Relaxed structures from a DFT study of these cases:
- N on O's site with added F near the interface of amorphous Al2O3 on amorphous InGaZnO4
- N on O's site near the interface of amorphous Al2O3 on amorphous InGaZnO4

They can include metastable forms and reference structures, such as a clean host or a free molecule. Learned potentials proposed many of the starting structures, and made any amorphous part.

A periodic cell (Al52Ga20In20O158Zn20), relaxed in r2SCAN:
270
Lattice="11 0 0 0 11 0 0 0 25.6374" pbc="T T T"
O 7.579 9.498 0.205
O 0.332 9.897 0.225
Ga 8.331 3.699 0.322
In 2.56 3.879 0.517
Zn 3.607 0.519 0.736
O 5.728 7.158 0.675
Zn 7.032 0.279 0.788
Ga 5.801 5.263 1.033
In 9.426 9.102 1.014
O 8.98 5.289 1.09
In 3.599 7.483 1.094
O 1.423 7.69 1.141
O 5.939 3.201 1.182
In 10.971 6.122 1.172
O 3.914 5.269 1.417
O 9.1 2.598 1.618
O 0.432 0.932 1.737
O 3.192 2.184 1.72
Zn 0.006 2.857 1.663
O 3.386 9.787 1.655
Zn 1.49 9.604 1.847
O 0.98 4.441 2.12
O 5.905 0.387 2.444
O 8.77 10.616 2.428
O 9.604 7.567 2.469
Ga 5.843 2.218 2.68
O 6.351 5.405 2.872
Zn 8.489 5.806 2.938
Ga 10.363 0.261 3.069
O 4.204 7.525 3.112
Zn 4.374 4.815 3.344
Ga 2.901 2.017 3.522
Zn 8.934 2.801 3.526
O 0.384 9.68 3.487
In 4.278 9.772 3.57
O 0.861 6.629 3.698
O 7.17 2.241 4
O 4.628 2.858 3.989
O 9.758 4.493 4.042
Ga 0.953 4.761 4.018
Ga 10.616 7.963 3.971
O 1.494 2.908 4.234
Zn 2.67 7.069 4.231
In 6.079 7.131 4.198
In 7.334 10.877 4.155
O 3.009 0.359 4.274
O 6.114 9.195 4.261
O 10.055 1.346 4.517
O 2.963 5.159 4.597
O 8.043 6.654 4.854
Zn 1.617 10.153 4.975
O 2.942 8.753 5.119
O 8.674 9.988 5.514
Ga 5.855 2.459 5.557
Zn 0.244 2.615 5.662
O 10.572 8.044 5.783
O 6.303 0.713 5.898
In 8.725 4.791 5.85
O 0.696 4.761 6.017
O 5.171 6.679 6.032
O 6.879 3.846 6.393
In 2.729 4.199 6.5
In 9.704 0.425 6.577
In 8.558 8.131 6.568
O 4.298 2.737 6.73
O 0.8 10.672 6.665
Zn 0.218 6.457 6.76
O 9.64 2.675 6.918
In 3.87 8.065 6.905
Zn 2.615 0.67 7.11
O 1.617 2.42 7.141
Zn 5.626 5.16 7.14
O 4.067 10.225 7.341
O 9.261 6.15 7.366
O 1.682 7.542 7.529
Ga 0.707 9.142 7.733
In 6.276 10.698 7.739
O 6.899 8.637 7.775
O 3.873 5.224 8.018
O 8.324 0.411 8.18
In 7.929 2.584 8.351
O 9.989 8.904 8.383
Ga 4.318 2.314 8.545
O 6.013 1.683 8.73
In 0.208 2.979 8.66
O 6.856 4.424 8.95
O 4.089 8.066 8.991
O 3.197 0.915 9.09
Zn 8.559 5.543 9.071
O 10.874 1.01 9.273
O 1.79 9.568 9.28
Ga 3.757 9.948 9.272
O 9.465 3.855 9.419
Zn 1.998 7.499 9.527
In 6.24 8.047 9.702
Ga 4.104 5.29 9.858
O 5.588 10.125 9.862
Zn 1.474 0.325 10.03
O 1.538 3.896 9.956
Ga 9.889 7.999 10.012
In 9.237 0.104 10.133
O 4.201 3.377 10.102
O 0.207 6.79 10.245
O 8.218 7.121 10.187
O 6.844 4.121 10.432
O 8.055 1.694 10.617
Zn 6.098 2.244 10.703
O 5.36 6.375 10.7
O 2.825 6.325 10.814
Ga 2.665 2.936 11.121
O 9.742 9.412 11.186
In 8.934 3.354 11.44
In 1.027 5.294 11.55
O 1.964 1.328 11.565
O 3.434 9.346 11.596
Ga 4.202 7.492 11.766
Zn 5.23 10.366 11.91
O 5.285 1.29 12.15
Zn 8.037 6.676 12.111
O 5.919 8.433 12.134
O 10.788 3.567 12.257
O 2.733 4.115 12.502
O 8.233 4.902 12.604
O 10.17 0.465 12.807
Ga 0.886 1.143 13.024
Ga 9.979 9.459 13.108
Ga 2.454 9.158 13.232
O 8.452 8.111 13.304
O 0.628 8.432 13.348
O 3.39 7.401 13.394
O 0.445 5.64 13.556
Ga 6.021 1.948 13.672
O 7.863 2.262 13.728
Zn 4.036 4.394 13.789
Ga 6.737 8.607 13.824
O 5.87 3.818 13.853
O 1.788 10.8 13.877
Al 10.975 3.993 14.039
Al 7.737 4.123 14.102
O 6.374 10.375 14.085
O 0.814 2.423 14.307
Al 0.643 7.071 14.509
In 9.31 1.088 14.825
O 9.577 10.006 14.847
O 9.407 3.849 14.923
O 7.473 5.622 15.102
O 3.262 9.25 15.062
Al 3.704 7.528 15.235
O 4.167 5.732 15.323
O 5.806 7.672 15.271
O 5.341 1.513 15.381
O 2.006 6.798 15.569
O 10.302 7.257 15.624
Al 2.099 10.45 15.624
O 3.123 3.463 15.674
Al 6.212 10.995 15.711
Al 5.846 5.805 15.865
Al 1.378 2.524 16.039
O 0.714 4.279 15.984
Al 8.743 6.516 16.022
Al 2.414 5.11 16.05
Al 9.954 8.969 16.219
O 7.82 0.44 16.268
O 2.294 1.047 16.286
Al 4.625 2.812 16.403
O 8.276 8.218 16.445
O 0.656 9.634 16.354
O 10.552 1.918 16.536
Al 9.797 3.605 16.713
O 5.771 4.152 16.73
O 5.605 9.783 16.827
Al 6.598 8.253 16.962
O 8.965 5.212 17.232
O 8.088 2.894 17.316
O 3.965 7.684 17.283
O 6.625 6.41 17.445
Al 7.28 4.429 17.632
O 2.838 10.232 17.691
Al 7.915 1.23 17.826
O 2.518 5.254 17.812
O 4.324 2.023 17.932
Al 4.258 9.314 17.852
O 1.587 2.633 18.026
Al 2.683 1.109 18.13
Al 1.108 9.624 18.06
Al 2.781 6.899 18.351
O 10.223 9.131 18.448
O 10.372 3.562 18.509
Al 10.925 1.819 18.611
O 1.434 7.993 18.595
O 6.503 0.584 18.674
Al 1.187 4.335 18.658
O 6.787 8.538 18.747
O 0.926 0.237 18.807
O 9.357 0.852 18.772
O 0.162 5.792 18.897
Al 9.491 5.096 19.22
Al 7.243 6.827 19.192
Al 10.742 7.479 19.273
O 7.498 4.795 19.357
O 8.986 6.889 19.371
Al 5.146 1.567 19.482
O 4.589 9.368 19.649
Al 9.519 10.318 19.626
Al 6.416 10.009 19.811
O 3.378 0.939 19.884
O 3.511 6.739 19.949
O 1.932 4.257 20.343
O 0.501 1.939 20.428
O 5.994 6.427 20.403
O 6.025 2.837 20.472
O 8.041 10.2 20.512
Al 1.024 0.224 20.704
Al 6.198 4.653 20.808
Al 4.881 7.796 20.759
O 5.595 0.388 20.892
O 9.813 4.728 20.939
O 2.129 9.79 20.85
Al 3.809 10.527 20.949
O 0.151 7.515 21.002
O 10.506 10.361 21.049
Al 2.995 5.489 21.077
Al 1.344 3.012 21.479
O 6.232 8.821 21.478
O 4.416 4.59 21.666
Al 6.626 1.68 21.838
Al 0.087 5.808 21.81
Al 1.712 8.195 21.773
O 3.643 8.225 22.025
Al 7.637 9.639 22.143
O 8.303 2.344 22.25
O 1.852 6.291 22.154
O 7.241 4.862 22.309
Al 8.927 4.199 22.395
O 1.045 0.488 22.527
O 2.732 2.473 22.519
O 0.464 3.979 22.633
O 3.914 10.942 22.773
Al 10.66 10.245 22.856
O 7.022 0.112 23.02
Al 4.178 3.39 22.954
O 9.109 9.084 22.981
O 9.812 5.949 23.082
O 5.641 2.409 23.151
Al 2.513 0.862 23.323
O 0.826 8.873 23.274
O 5.064 6.423 23.639
Al 4.176 7.889 23.65
Al 6.628 5.76 23.711
Al 9.308 7.468 23.762
Al 5.391 10.817 23.775
Al 8.747 1.714 23.867
O 10.048 0.526 24.18
O 9.363 3.531 24.207
O 7.611 7.175 24.205
Al 0.145 3.932 24.334
O 5.374 9.108 24.268
O 4.092 3.471 24.727
O 2.862 8.009 24.784
O 2.211 0.541 24.991
Al 5.747 2.604 25.045
Al 1.077 8.373 25.012
O 6.74 4.597 25.081
O 7.549 1.945 25.176
O 1.041 5.157 25.195
O 10.309 7.656 25.214
Al 6.577 8.218 25.22
O 5.241 0.791 25.265
O 0.643 2.571 25.351
Al 0.494 0.729 25.509
